Relaxed structures from a DFT study of interstitial H in amorphous In-Zn oxide (In:Zn = 1:3)

They can include metastable forms and reference structures, such as a clean host or a free molecule. Learned potentials proposed many of the starting structures, and made any amorphous part.

A periodic cell (HIn18O81Zn54, charge +1), relaxed in HSE06:
154
Lattice="12.3602 0 0 0 12.3602 0 0 0 12.3602" pbc="T T T"
O 11.033 9.974 0.089
O 4.952 6.952 0.371
Zn 3.545 1.505 0.517
O 1.084 8.095 0.47
Zn 0.591 10.031 0.493
O 2.804 4.927 0.737
O 11.461 3.328 0.913
In 1.162 3.608 0.875
O 6.769 4.302 0.851
O 6.538 0.781 1.014
O 1.555 1.461 1.011
Zn 8.75 3.984 1.016
Zn 11.581 7.053 0.978
O 3.86 11.859 0.971
Zn 4.056 8.58 1.312
Zn 2.018 6.575 1.372
O 8.726 8.503 1.446
O 9.643 5.62 1.465
O 10.401 12.328 1.515
Zn 8.429 0.326 1.595
Zn 6.303 2.595 1.781
Zn 5.927 5.864 1.764
Zn 10.272 9.674 1.839
Zn 10.782 1.825 1.904
O 4.398 2.353 1.911
O 0.314 5.632 1.938
Zn 2.159 12.07 1.914
O 8.805 2.309 2.024
Zn 3.626 3.999 2.372
Zn 11.025 4.636 2.397
O 0.809 10.741 2.372
In 5.456 11.916 2.381
In 7.104 9.158 2.522
O 5.121 9.744 2.519
O 11.458 8.186 2.561
O 7.529 11.27 2.627
Zn 8.915 6.841 2.669
O 2.836 7.768 2.675
Zn 1.032 8.701 2.847
O 1.8 3.625 2.942
O 6.958 7.052 2.942
O 4.772 5.181 3.327
Zn 11.568 11.856 3.365
O 11.832 1.593 3.573
O 2.405 0.284 3.744
Zn 1.413 1.937 3.72
O 10.18 10.446 3.67
O 6.541 2.314 3.846
Zn 1.185 5.276 3.777
O 10.111 3.96 4.004
In 8.476 2.802 4.101
H 10.404 1.175 4.241
Zn 3.922 6.714 4.193
Zn 8.468 11.144 4.387
O 9.485 0.977 4.535
Zn 1.593 10.936 4.525
O 5.203 12.045 4.506
Zn 5.582 3.915 4.628
O 9.45 7.067 4.565
In 10.87 8.652 4.584
O 7.224 9.326 4.648
O 0.558 9.042 4.752
In 5.186 9.886 5.002
Zn 3.619 0.915 5.079
Zn 11.689 3.005 5.107
O 12.173 4.892 5.075
O 2.227 6.236 5.102
In 7.2 7.196 5.132
O 7.142 5.018 5.152
Zn 10.321 5.473 5.245
O 3.065 9.832 5.21
O 0.072 11.877 5.343
O 5.113 7.691 5.45
Zn 2.032 8.098 5.572
O 1.634 2.55 5.736
O 4.583 2.555 5.722
In 6.37 1.039 5.764
O 7.827 11.874 6.049
Zn 9.447 1.074 6.529
O 7.907 2.446 6.452
O 10.129 9.323 6.458
Zn 0.632 5.681 6.586
Zn 11.553 10.681 6.608
O 2.821 0.1 6.718
In 0.792 0.937 6.742
O 11.291 2.173 6.851
In 3.092 3.599 6.914
In 7.908 4.74 7.018
O 11.976 7.232 7.031
O 9.932 4.991 7.107
O 7.93 7.001 7.194
O 5.034 9.976 7.204
Zn 8.778 10.582 7.235
Zn 10.042 7.468 7.322
In 2.952 10.38 7.282
O 4.194 5.329 7.418
Zn 4.789 7.937 7.402
O 10.259 11.925 7.458
O 2.675 8.092 7.555
O 0.835 10.304 7.634
O 5.872 0.672 7.87
O 1.531 4.772 7.998
Zn 0.671 8.366 8.079
Zn 10.627 3.516 8.17
Zn 3.924 0.627 8.26
Zn 2.805 6.286 8.422
Zn 6.073 11.116 8.416
Zn 7.238 2.121 8.47
O 3.381 2.46 8.674
O 6.985 4.152 8.723
O 7.694 10.021 8.729
O 0.653 0.77 8.897
O 9.321 1.969 8.948
Zn 5.416 5.352 8.86
In 10.87 0.542 9.148
O 5.543 7.367 9.169
O 9.821 7.822 9.239
In 7.654 7.852 9.164
O 3.069 11.294 9.232
In 0.939 11.026 9.621
O 11.257 4.533 9.794
Zn 1.948 1.97 9.934
Zn 0.918 4.803 9.877
O 0.681 8.848 9.977
O 11.177 11 10.02
Zn 4.69 2.634 10.184
Zn 10.054 5.986 10.221
O 2.379 6.247 10.357
O 6.635 2.13 10.468
O 5.728 11.351 10.511
O 5.041 4.506 10.623
In 11.014 8.943 10.58
O 8.11 6.142 10.681
Zn 7.598 10.55 10.678
Zn 8.731 1.66 10.835
O 3.565 1.21 10.999
In 7.145 4.296 11.004
O 1.042 3.253 11.083
Zn 2.073 8.048 11.112
Zn 5.384 8.124 11.143
O 11.165 1.204 11.181
O 7.284 8.71 11.173
Zn 11.072 3.257 11.316
In 3.717 11.243 11.26
O 8.494 12.147 11.388
Zn 6.389 0.495 11.507
O 9.033 3.416 11.519
Zn 3.846 5.614 11.633
O 10.598 7.216 11.706
O 3.717 9.131 11.681
O 1.425 11.398 11.661
Zn 0.482 0.77 11.991
Zn 10.378 11.756 11.952
Zn 8.606 7.486 12.129

A periodic cell (HIn18O81Zn54, charge +1), relaxed in r2SCAN:
154
Lattice="12.3602 0 0 0 12.3602 0 0 0 12.3602" pbc="T T T"
O 11.129 9.965 0.116
O 4.98 6.963 0.377
O 1.082 7.997 0.418
Zn 3.582 1.54 0.537
Zn 0.699 9.954 0.516
O 2.873 4.909 0.746
O 11.499 3.322 0.932
In 1.201 3.621 0.873
O 6.8 4.316 0.878
O 6.527 0.885 1.02
O 1.569 1.457 1.02
Zn 8.788 3.968 1.044
Zn 11.587 7.013 0.993
O 3.896 11.906 0.968
Zn 2.052 6.555 1.347
Zn 4.059 8.579 1.332
Zn 8.394 0.298 1.411
O 8.781 8.497 1.437
O 9.695 5.592 1.505
O 10.384 12.307 1.5
Zn 6.275 2.66 1.813
Zn 5.938 5.883 1.763
Zn 10.895 1.788 1.857
O 8.916 2.242 1.946
O 0.34 5.607 1.939
Zn 10.349 9.649 1.852
Zn 2.195 12.067 1.904
O 4.378 2.32 2.01
O 1.129 10.538 2.332
Zn 3.642 4.004 2.419
Zn 11.06 4.6 2.442
In 5.462 11.981 2.387
In 7.125 9.187 2.465
O 5.106 9.755 2.542
O 11.52 8.153 2.59
O 7.516 11.297 2.584
Zn 8.901 6.823 2.651
O 2.866 7.714 2.689
O 6.964 7.078 2.92
Zn 1.083 8.624 2.9
O 1.807 3.634 2.962
O 4.798 5.195 3.327
Zn 10.69 12.162 3.47
O 11.875 1.501 3.67
Zn 1.464 1.94 3.704
O 10.05 10.355 3.688
O 2.418 0.285 3.756
O 6.597 2.347 3.828
Zn 1.194 5.303 3.773
In 8.607 2.545 4.02
O 10.131 3.877 4.022
Zn 3.922 6.707 4.204
Zn 1.561 10.912 4.362
Zn 8.278 11.126 4.48
O 5.229 12.083 4.514
O 9.3 0.647 4.569
Zn 5.651 3.944 4.609
O 9.446 7.036 4.556
In 10.867 8.62 4.6
O 7.216 9.34 4.611
H 12.224 0.333 4.845
O 0.531 9.132 4.811
In 5.139 9.871 4.911
Zn 3.646 0.925 5.087
Zn 11.7 2.972 5.095
O 12.178 4.874 5.065
O 2.21 6.264 5.115
In 7.205 7.226 5.134
O 7.111 5.088 5.183
Zn 10.315 5.438 5.214
O 3.029 9.865 5.189
O 5.101 7.694 5.432
O 0.221 12.033 5.498
Zn 2.023 8.133 5.584
O 1.708 2.601 5.731
O 4.645 2.583 5.702
In 6.402 1.106 5.766
O 7.596 11.69 6.263
O 8.012 2.431 6.443
Zn 9.574 1.118 6.476
O 10.205 9.304 6.503
Zn 0.657 5.656 6.577
Zn 11.614 10.666 6.63
O 2.927 0.16 6.78
In 0.984 1.1 6.948
O 11.358 2.193 6.891
In 3.185 3.64 6.912
In 7.94 4.739 7
O 12.017 7.223 7.015
O 9.976 5.023 7.112
O 5.061 9.962 7.124
O 7.974 7.03 7.2
Zn 10.082 7.378 7.337
In 2.997 10.418 7.271
Zn 8.92 10.541 7.287
O 4.25 5.389 7.411
Zn 4.816 7.941 7.387
O 10.313 11.952 7.421
O 2.697 8.119 7.552
O 0.869 10.338 7.631
O 5.918 0.756 7.903
Zn 6.374 11.173 7.877
O 1.575 4.778 7.993
Zn 0.693 8.372 8.063
Zn 10.651 3.541 8.189
Zn 4.022 0.596 8.386
Zn 2.834 6.316 8.41
Zn 7.307 2.13 8.498
O 3.39 2.462 8.676
O 7.022 4.16 8.722
O 7.755 10.057 8.752
Zn 5.473 5.396 8.86
O 0.686 0.802 9.013
O 9.343 1.992 8.996
In 10.877 0.556 9.165
O 5.559 7.4 9.166
O 9.86 7.807 9.241
In 7.68 7.893 9.165
O 3.092 11.301 9.253
In 0.969 11.017 9.644
O 11.282 4.55 9.796
Zn 0.943 4.83 9.864
Zn 2.001 2.014 10.017
O 0.712 8.841 9.96
O 11.181 10.994 10.014
Zn 4.719 2.69 10.16
Zn 10.063 5.979 10.24
O 2.413 6.233 10.341
O 6.664 2.179 10.491
O 5.071 4.548 10.614
In 11.046 8.921 10.601
O 8.124 6.17 10.694
Zn 7.514 10.622 10.665
O 5.719 11.395 10.66
Zn 8.743 1.658 10.907
O 3.607 1.277 11.023
In 7.178 4.315 11.02
O 1.036 3.298 11.091
Zn 2.097 8.021 11.093
Zn 5.398 8.148 11.147
O 11.187 1.197 11.221
O 7.285 8.746 11.179
Zn 11.11 3.261 11.32
In 3.737 11.218 11.292
Zn 6.287 0.588 11.532
O 9.081 3.437 11.531
O 8.523 12.16 11.486
Zn 3.879 5.644 11.635
O 10.596 7.199 11.732
O 3.709 9.102 11.705
O 1.461 11.382 11.682
Zn 10.424 11.707 11.927
Zn 0.507 0.738 12.002
Zn 8.597 7.521 12.12

A periodic cell (HIn18O81Zn54, charge +1), relaxed in HSE06:
154
Lattice="12.3602 0 0 0 12.3602 0 0 0 12.3602" pbc="T T T"
O 11.116 9.976 0.106
O 4.978 6.96 0.375
O 1.078 8.005 0.415
Zn 3.579 1.524 0.542
Zn 0.686 9.963 0.515
O 2.848 4.91 0.735
O 11.508 3.319 0.932
In 1.2 3.612 0.873
O 6.805 4.317 0.869
O 6.52 0.872 1.037
O 1.57 1.459 1.015
Zn 8.784 3.972 1.033
Zn 11.586 7.021 0.993
O 3.898 11.896 0.976
Zn 2.031 6.553 1.347
Zn 4.054 8.571 1.33
Zn 8.39 0.294 1.414
O 8.758 8.496 1.439
O 9.691 5.593 1.513
O 10.38 12.315 1.503
Zn 6.278 2.656 1.815
Zn 5.941 5.881 1.768
Zn 10.328 9.647 1.84
Zn 10.889 1.794 1.864
O 8.912 2.247 1.946
O 0.331 5.615 1.949
Zn 2.197 12.074 1.915
O 4.383 2.352 1.981
O 1.131 10.543 2.33
Zn 3.631 4.016 2.405
Zn 11.056 4.602 2.436
In 5.47 11.952 2.38
In 7.121 9.172 2.485
O 5.113 9.744 2.543
O 11.507 8.168 2.584
O 7.511 11.277 2.576
Zn 8.908 6.829 2.662
O 2.854 7.71 2.681
O 6.97 7.073 2.935
Zn 1.075 8.634 2.896
O 1.799 3.636 2.952
O 4.794 5.191 3.329
Zn 10.684 12.164 3.471
O 11.874 1.504 3.678
Zn 1.462 1.952 3.721
O 10.04 10.357 3.684
O 2.417 0.297 3.761
O 6.613 2.362 3.84
Zn 1.182 5.292 3.784
In 8.614 2.533 4.011
O 10.115 3.877 4.022
Zn 3.916 6.702 4.205
Zn 1.562 10.917 4.36
Zn 8.268 11.125 4.47
O 5.242 12.078 4.502
O 9.303 0.658 4.569
Zn 5.659 3.949 4.617
O 9.459 7.046 4.566
In 10.859 8.636 4.584
O 7.196 9.335 4.617
H 12.232 0.343 4.847
O 0.517 9.131 4.807
In 5.125 9.865 4.906
Zn 3.652 0.912 5.097
Zn 11.67 2.967 5.1
O 12.17 4.86 5.071
O 2.197 6.278 5.109
In 7.199 7.23 5.142
O 7.096 5.109 5.217
Zn 10.309 5.433 5.221
O 3.025 9.868 5.194
O 5.099 7.698 5.43
O 0.226 12.044 5.497
Zn 2.009 8.141 5.591
O 1.737 2.591 5.749
O 4.656 2.574 5.708
In 6.405 1.111 5.762
O 7.611 11.699 6.252
Zn 9.567 1.111 6.484
O 8.002 2.421 6.454
O 10.217 9.312 6.487
Zn 0.656 5.651 6.575
Zn 11.627 10.67 6.632
O 2.92 0.151 6.787
In 0.986 1.102 6.945
O 11.368 2.185 6.894
In 3.2 3.621 6.927
In 7.939 4.755 7.01
O 12.024 7.213 7.047
O 9.963 5.005 7.11
O 5.047 9.972 7.107
O 7.98 7.042 7.203
Zn 10.09 7.413 7.343
In 2.992 10.421 7.271
Zn 8.936 10.545 7.295
O 4.248 5.362 7.423
Zn 4.809 7.957 7.386
O 10.325 11.951 7.428
O 2.699 8.115 7.556
O 0.878 10.334 7.637
Zn 6.385 11.166 7.833
O 5.92 0.744 7.888
O 1.58 4.766 7.992
Zn 0.706 8.372 8.078
Zn 10.645 3.535 8.192
Zn 4.026 0.586 8.384
Zn 2.835 6.3 8.405
Zn 7.307 2.133 8.482
O 3.409 2.453 8.678
O 7.029 4.163 8.718
O 7.749 10.056 8.74
Zn 5.482 5.402 8.863
O 0.694 0.797 9.002
O 9.364 1.973 8.989
In 10.896 0.549 9.163
O 5.571 7.403 9.154
In 7.684 7.896 9.162
O 9.858 7.83 9.25
O 3.093 11.287 9.258
In 0.975 11.016 9.642
O 11.282 4.551 9.802
Zn 0.943 4.822 9.863
Zn 2.019 2.015 10.011
O 0.707 8.852 9.969
O 11.195 10.994 10.006
Zn 4.733 2.691 10.165
Zn 10.067 5.991 10.242
O 2.417 6.235 10.34
O 6.677 2.176 10.484
O 5.088 4.548 10.617
In 11.052 8.93 10.603
O 8.124 6.163 10.682
Zn 7.497 10.622 10.651
O 5.709 11.39 10.701
Zn 8.743 1.661 10.883
O 3.622 1.277 11.023
In 7.186 4.315 11.015
O 1.045 3.288 11.093
Zn 2.096 8.022 11.093
Zn 5.401 8.147 11.145
O 11.194 1.188 11.213
O 7.29 8.741 11.161
Zn 11.111 3.255 11.32
In 3.734 11.213 11.297
Zn 6.297 0.592 11.54
O 9.078 3.436 11.524
O 8.513 12.164 11.482
Zn 3.879 5.63 11.635
O 10.593 7.219 11.729
O 3.712 9.104 11.703
O 1.464 11.382 11.672
Zn 10.411 11.718 11.923
Zn 0.516 0.736 11.996
Zn 8.599 7.528 12.109

A periodic cell (HIn18O81Zn54, charge +1), relaxed in r2SCAN:
154
Lattice="12.3602 0 0 0 12.3602 0 0 0 12.3602" pbc="T T T"
O 11.116 9.953 0.067
Zn 0.691 9.881 0.297
O 4.981 6.944 0.372
O 1.107 7.989 0.438
Zn 3.599 1.544 0.498
O 2.855 4.884 0.746
O 11.483 3.261 0.946
In 1.18 3.596 0.889
O 6.814 4.295 0.881
O 6.571 0.85 1.023
O 1.575 1.448 1.001
Zn 8.809 3.959 1.038
Zn 11.537 7.046 1.022
O 3.876 11.884 0.987
Zn 4.081 8.56 1.317
Zn 2.048 6.523 1.36
O 8.815 8.58 1.449
Zn 8.444 0.281 1.489
O 9.708 5.606 1.484
O 10.385 12.194 1.454
Zn 6.293 2.631 1.802
Zn 5.962 5.868 1.757
Zn 10.889 1.659 1.873
O 8.93 2.228 1.948
Zn 10.291 9.894 1.856
O 4.388 2.289 1.987
O 0.313 5.626 1.958
Zn 2.232 12.168 1.951
O 0.988 10.627 2.192
Zn 3.653 3.976 2.412
Zn 11.047 4.557 2.425
H 0.099 10.972 2.375
In 5.476 11.967 2.377
O 11.484 8.288 2.538
In 7.127 9.183 2.472
O 5.112 9.747 2.534
Zn 8.951 6.87 2.628
O 7.527 11.293 2.617
O 2.853 7.737 2.67
O 6.998 7.071 2.892
Zn 1.06 8.575 2.87
O 1.825 3.624 2.963
O 4.801 5.189 3.307
O 11.847 1.682 3.611
O 2.326 0.25 3.805
Zn 1.418 1.963 3.782
O 6.597 2.342 3.824
Zn 1.188 5.281 3.776
O 10.17 10.536 3.761
In 8.605 2.574 4.008
O 10.067 3.964 4.024
Zn 11.016 12.314 4.15
Zn 3.927 6.698 4.194
O 9.466 7.099 4.535
Zn 8.342 11.181 4.463
O 5.193 12.083 4.494
Zn 5.649 3.942 4.608
In 10.865 8.71 4.575
O 7.244 9.34 4.609
Zn 1.538 10.957 4.638
O 9.295 0.729 4.66
O 0.577 9.107 4.729
In 5.167 9.875 4.924
Zn 3.621 0.913 5.089
Zn 11.619 3.016 5.091
O 12.165 4.892 5.068
O 2.223 6.246 5.103
In 7.221 7.226 5.113
O 7.109 5.089 5.171
Zn 10.315 5.502 5.214
O 3.048 9.843 5.209
O 5.112 7.688 5.41
O 0.06 11.931 5.504
Zn 2.028 8.11 5.587
O 1.702 2.577 5.746
O 4.625 2.571 5.68
In 6.383 1.101 5.751
O 7.551 11.675 6.229
O 7.924 2.463 6.496
O 10.202 9.282 6.517
Zn 9.5 1.193 6.582
Zn 0.658 5.638 6.585
O 2.865 0.11 6.748
Zn 11.585 10.655 6.739
In 0.863 1.02 6.824
O 11.311 2.228 6.875
In 3.168 3.614 6.912
In 7.925 4.751 7
O 12.045 7.217 7.03
O 9.967 5.057 7.109
O 5.079 9.929 7.129
O 7.953 7.026 7.187
Zn 8.879 10.525 7.242
Zn 10.096 7.363 7.328
In 3.022 10.371 7.302
O 4.252 5.362 7.403
Zn 4.835 7.9 7.37
O 10.236 11.96 7.442
O 2.717 8.085 7.554
O 0.89 10.265 7.645
O 5.879 0.741 7.887
Zn 6.36 11.175 7.88
O 1.573 4.761 8.002
Zn 0.722 8.326 8.112
Zn 10.648 3.574 8.194
Zn 3.972 0.59 8.337
Zn 2.842 6.286 8.411
Zn 7.254 2.15 8.493
O 3.399 2.454 8.674
O 7.027 4.184 8.742
O 7.734 10.024 8.719
O 0.672 0.79 8.941
Zn 5.453 5.372 8.872
O 9.345 2.018 8.958
In 10.871 0.562 9.156
O 5.551 7.376 9.17
O 9.848 7.781 9.227
In 7.673 7.866 9.158
O 3.101 11.294 9.245
In 0.974 11.027 9.614
O 11.283 4.555 9.809
Zn 0.941 4.814 9.875
Zn 1.97 2.001 9.962
O 0.721 8.838 10.001
O 11.196 10.986 9.967
Zn 4.713 2.65 10.168
Zn 10.049 5.967 10.267
O 2.417 6.209 10.344
O 6.658 2.168 10.483
O 5.06 4.516 10.626
In 11.02 8.919 10.558
Zn 7.519 10.603 10.619
O 8.117 6.175 10.719
O 5.722 11.379 10.671
Zn 8.749 1.675 10.863
O 3.569 1.246 11.004
In 7.173 4.315 11.024
O 1.033 3.271 11.092
Zn 2.127 7.991 11.092
Zn 5.402 8.134 11.14
O 11.196 1.198 11.193
O 7.288 8.742 11.173
Zn 11.116 3.255 11.332
In 3.744 11.225 11.286
O 8.522 12.162 11.364
Zn 6.375 0.551 11.527
O 9.082 3.438 11.521
Zn 3.877 5.616 11.644
O 10.594 7.211 11.726
O 3.715 9.098 11.701
O 1.471 11.384 11.652
Zn 10.403 11.71 11.879
Zn 0.511 0.742 11.978
Zn 8.615 7.564 12.132

A periodic cell (HIn18O81Zn54, charge +1), relaxed in HSE06:
154
Lattice="12.3602 0 0 0 12.3602 0 0 0 12.3602" pbc="T T T"
O 11.095 9.966 0.048
Zn 0.666 9.888 0.288
O 4.979 6.94 0.368
O 1.1 7.998 0.43
Zn 3.593 1.525 0.504
O 2.829 4.885 0.735
O 11.493 3.261 0.945
In 1.179 3.583 0.886
O 6.818 4.295 0.873
O 6.567 0.835 1.043
O 1.574 1.445 1
Zn 8.805 3.967 1.027
Zn 11.533 7.057 1.02
O 3.873 11.875 1
Zn 4.075 8.551 1.314
Zn 2.022 6.523 1.356
O 10.37 12.203 1.443
Zn 8.439 0.286 1.516
O 9.705 5.61 1.493
O 8.793 8.582 1.456
Zn 6.295 2.627 1.805
Zn 5.964 5.867 1.762
Zn 10.274 9.896 1.846
Zn 10.882 1.664 1.88
O 8.927 2.239 1.954
O 4.394 2.32 1.96
O 0.303 5.641 1.972
Zn 2.228 12.167 1.961
O 0.981 10.63 2.176
Zn 3.641 3.987 2.397
Zn 11.045 4.561 2.419
H 0.099 10.969 2.376
In 5.48 11.938 2.373
O 11.473 8.308 2.533
In 7.124 9.17 2.495
O 5.121 9.736 2.531
Zn 8.956 6.877 2.641
O 7.522 11.275 2.62
O 2.842 7.733 2.659
O 7.003 7.067 2.906
Zn 1.055 8.59 2.863
O 1.815 3.625 2.952
O 4.797 5.182 3.308
O 11.845 1.685 3.615
O 2.323 0.256 3.81
Zn 1.414 1.971 3.794
O 6.614 2.354 3.837
Zn 1.177 5.272 3.785
O 10.171 10.548 3.762
In 8.612 2.572 4.004
O 10.055 3.966 4.024
Zn 3.922 6.691 4.194
Zn 11.017 12.323 4.18
O 9.482 7.111 4.545
Zn 8.341 11.185 4.457
O 5.203 12.076 4.484
Zn 5.657 3.946 4.615
In 10.861 8.729 4.562
O 7.224 9.333 4.617
O 9.3 0.748 4.67
O 0.568 9.115 4.721
Zn 1.543 10.967 4.657
In 5.154 9.867 4.92
Zn 3.626 0.9 5.099
Zn 11.594 3.014 5.094
O 12.16 4.879 5.074
O 2.211 6.261 5.094
In 7.218 7.228 5.123
O 7.099 5.107 5.202
Zn 10.312 5.499 5.219
O 3.047 9.843 5.218
O 5.112 7.689 5.406
O 0.069 11.941 5.52
Zn 2.015 8.118 5.59
In 6.387 1.106 5.747
O 4.636 2.561 5.686
O 1.733 2.563 5.759
O 7.568 11.688 6.219
O 7.912 2.459 6.508
O 10.216 9.292 6.503
Zn 9.498 1.196 6.6
Zn 0.659 5.636 6.582
Zn 11.598 10.658 6.748
O 2.86 0.096 6.753
In 0.868 1.028 6.826
O 11.324 2.225 6.876
In 3.182 3.593 6.926
In 7.926 4.761 7.01
O 9.955 5.044 7.106
O 12.053 7.21 7.053
O 5.066 9.934 7.112
O 7.957 7.033 7.189
Zn 10.105 7.392 7.334
In 3.022 10.369 7.306
Zn 8.897 10.53 7.253
O 4.251 5.332 7.415
Zn 4.829 7.911 7.367
O 10.247 11.962 7.451
O 2.721 8.079 7.558
O 0.903 10.259 7.651
Zn 6.372 11.166 7.83
O 5.879 0.727 7.872
O 1.577 4.748 7.997
Zn 0.736 8.325 8.123
Zn 10.647 3.574 8.196
Zn 3.976 0.578 8.334
Zn 2.844 6.268 8.405
Zn 7.242 2.154 8.479
O 3.415 2.443 8.676
O 7.032 4.187 8.739
O 7.725 10.016 8.702
O 0.68 0.783 8.933
O 9.373 2.004 8.945
Zn 5.462 5.375 8.875
In 10.89 0.555 9.155
O 5.562 7.376 9.158
O 9.846 7.801 9.234
In 7.676 7.863 9.155
O 3.104 11.279 9.25
In 0.982 11.024 9.609
O 11.284 4.556 9.816
Zn 0.941 4.808 9.872
Zn 1.985 2 9.957
O 0.714 8.845 10.009
O 11.212 10.983 9.952
Zn 4.722 2.647 10.177
Zn 10.053 5.977 10.272
O 2.421 6.211 10.341
O 6.668 2.165 10.477
O 5.074 4.512 10.63
In 11.023 8.927 10.554
Zn 7.497 10.599 10.595
O 8.116 6.168 10.708
O 5.712 11.373 10.721
Zn 8.751 1.682 10.831
O 3.579 1.244 11.005
In 7.179 4.315 11.02
O 1.042 3.262 11.091
Zn 2.123 7.991 11.09
Zn 5.405 8.134 11.138
O 11.203 1.189 11.184
O 7.292 8.734 11.153
Zn 11.117 3.247 11.331
In 3.74 11.221 11.292
O 8.511 12.166 11.328
Zn 6.399 0.55 11.538
O 9.079 3.438 11.515
Zn 3.876 5.602 11.644
O 1.473 11.381 11.639
O 10.588 7.231 11.723
O 3.717 9.1 11.698
Zn 10.377 11.722 11.87
Zn 0.516 0.732 11.976
Zn 8.616 7.575 12.123

A periodic cell (HIn18O81Zn54, charge -1), relaxed in r2SCAN:
154
Lattice="12.3602 0 0 0 12.3602 0 0 0 12.3602" pbc="T T T"
O 11.148 9.941 0.11
O 5.002 6.94 0.386
O 1.099 7.929 0.421
Zn 3.567 1.494 0.583
Zn 0.699 9.877 0.551
O 2.884 4.862 0.727
O 11.469 3.275 0.939
In 1.169 3.609 0.871
O 6.812 4.281 0.869
O 6.565 0.817 0.964
Zn 8.816 3.963 1.015
Zn 11.573 7.045 1.015
O 3.863 11.841 1.013
O 1.6 1.457 1.056
Zn 2.058 6.502 1.347
Zn 8.414 0.218 1.363
Zn 4.07 8.55 1.352
O 9.683 5.615 1.48
O 8.822 8.586 1.465
O 10.353 12.176 1.543
Zn 10.888 1.65 1.786
Zn 6.325 2.592 1.775
Zn 5.972 5.855 1.761
O 8.899 2.209 1.878
O 0.32 5.598 1.942
Zn 10.362 9.887 1.899
Zn 2.163 12.012 1.936
O 4.434 2.254 2.061
Zn 3.673 3.948 2.393
Zn 11.036 4.567 2.407
O 1.113 10.48 2.372
In 5.459 11.994 2.378
In 7.131 9.196 2.483
Zn 8.949 6.886 2.632
O 11.479 8.219 2.57
O 5.107 9.735 2.556
O 7.499 11.302 2.618
O 2.873 7.663 2.691
O 1.838 3.64 2.946
O 6.986 7.079 2.901
Zn 1.075 8.564 2.922
O 4.809 5.17 3.306
O 11.828 1.69 3.554
Zn 1.41 1.934 3.656
O 2.342 0.272 3.777
O 6.618 2.328 3.846
Zn 1.206 5.288 3.765
O 10.098 10.462 3.784
In 8.636 2.492 3.937
O 10.023 3.962 3.985
Zn 11.01 12.246 3.958
Zn 3.941 6.67 4.208
Zn 1.451 10.882 4.405
O 9.42 7.086 4.547
Zn 8.314 11.187 4.472
O 5.185 12.089 4.501
O 9.312 0.679 4.636
Zn 5.644 3.916 4.604
In 10.847 8.669 4.595
O 7.212 9.347 4.626
O 0.543 8.975 4.818
In 5.131 9.892 4.914
Zn 11.632 3.037 5.008
O 12.133 4.934 5.016
Zn 3.595 0.915 5.073
O 2.236 6.209 5.129
In 7.197 7.241 5.132
O 7.052 5.114 5.193
Zn 10.268 5.48 5.195
O 3.006 9.863 5.181
O 5.085 7.703 5.441
O 0.015 11.86 5.385
Zn 2.072 8.091 5.604
O 1.651 2.601 5.7
O 4.604 2.57 5.694
In 6.356 1.098 5.784
O 7.517 11.682 6.251
Zn 9.509 1.179 6.544
O 7.904 2.442 6.538
O 10.187 9.266 6.538
Zn 0.63 5.636 6.557
In 0.773 0.987 6.668
Zn 11.573 10.656 6.707
O 2.841 0.182 6.762
O 11.24 2.267 6.759
In 3.114 3.581 6.92
In 7.911 4.744 6.987
O 9.943 5.058 7.085
O 12.023 7.168 7.133
O 5.034 9.994 7.128
O 7.947 7.043 7.205
In 2.965 10.453 7.247
Zn 8.849 10.522 7.231
O 4.225 5.306 7.42
Zn 10.083 7.359 7.36
Zn 4.818 7.997 7.406
O 10.213 11.944 7.431
O 2.721 8.1 7.554
O 0.869 10.3 7.659
O 5.822 0.761 7.92
O 1.537 4.768 7.992
Zn 6.316 11.199 7.977
Zn 0.718 8.359 8.094
Zn 10.629 3.55 8.154
Zn 3.909 0.632 8.406
Zn 2.836 6.287 8.38
Zn 7.259 2.16 8.501
O 0.5 0.787 8.727
O 7.021 4.226 8.735
O 7.734 10.056 8.745
O 3.284 2.478 8.757
Zn 5.465 5.426 8.849
O 9.361 2.02 8.982
In 10.798 0.513 9.193
O 5.559 7.419 9.169
In 7.681 7.907 9.174
O 9.846 7.816 9.258
O 3.096 11.314 9.254
In 0.983 11.077 9.647
O 11.238 4.582 9.742
Zn 1.649 2.133 9.794
Zn 0.873 4.974 9.858
O 0.731 8.844 9.975
O 11.219 10.973 9.996
Zn 4.635 2.761 10.196
Zn 10.031 5.981 10.251
O 2.424 6.266 10.319
O 6.752 2.206 10.455
O 5.073 4.579 10.614
In 11.07 8.92 10.602
O 5.763 11.287 10.642
O 8.111 6.188 10.731
Zn 7.585 10.646 10.69
H 1.98 0.897 10.765
Zn 8.697 1.656 10.91
In 7.193 4.315 11.005
O 0.946 3.463 11.075
Zn 2.118 8.053 11.097
O 4.195 1.195 11.188
O 11.293 1.174 11.227
Zn 5.444 8.162 11.177
O 7.326 8.755 11.198
Zn 11.135 3.244 11.293
In 3.77 11.185 11.304
O 8.641 12.14 11.428
Zn 6.109 0.637 11.458
O 9.117 3.443 11.508
Zn 3.868 5.666 11.631
O 10.609 7.195 11.729
O 3.749 9.068 11.723
O 1.529 11.184 11.72
Zn 0.746 0.742 11.844
Zn 10.542 11.741 11.951
Zn 8.64 7.564 12.152
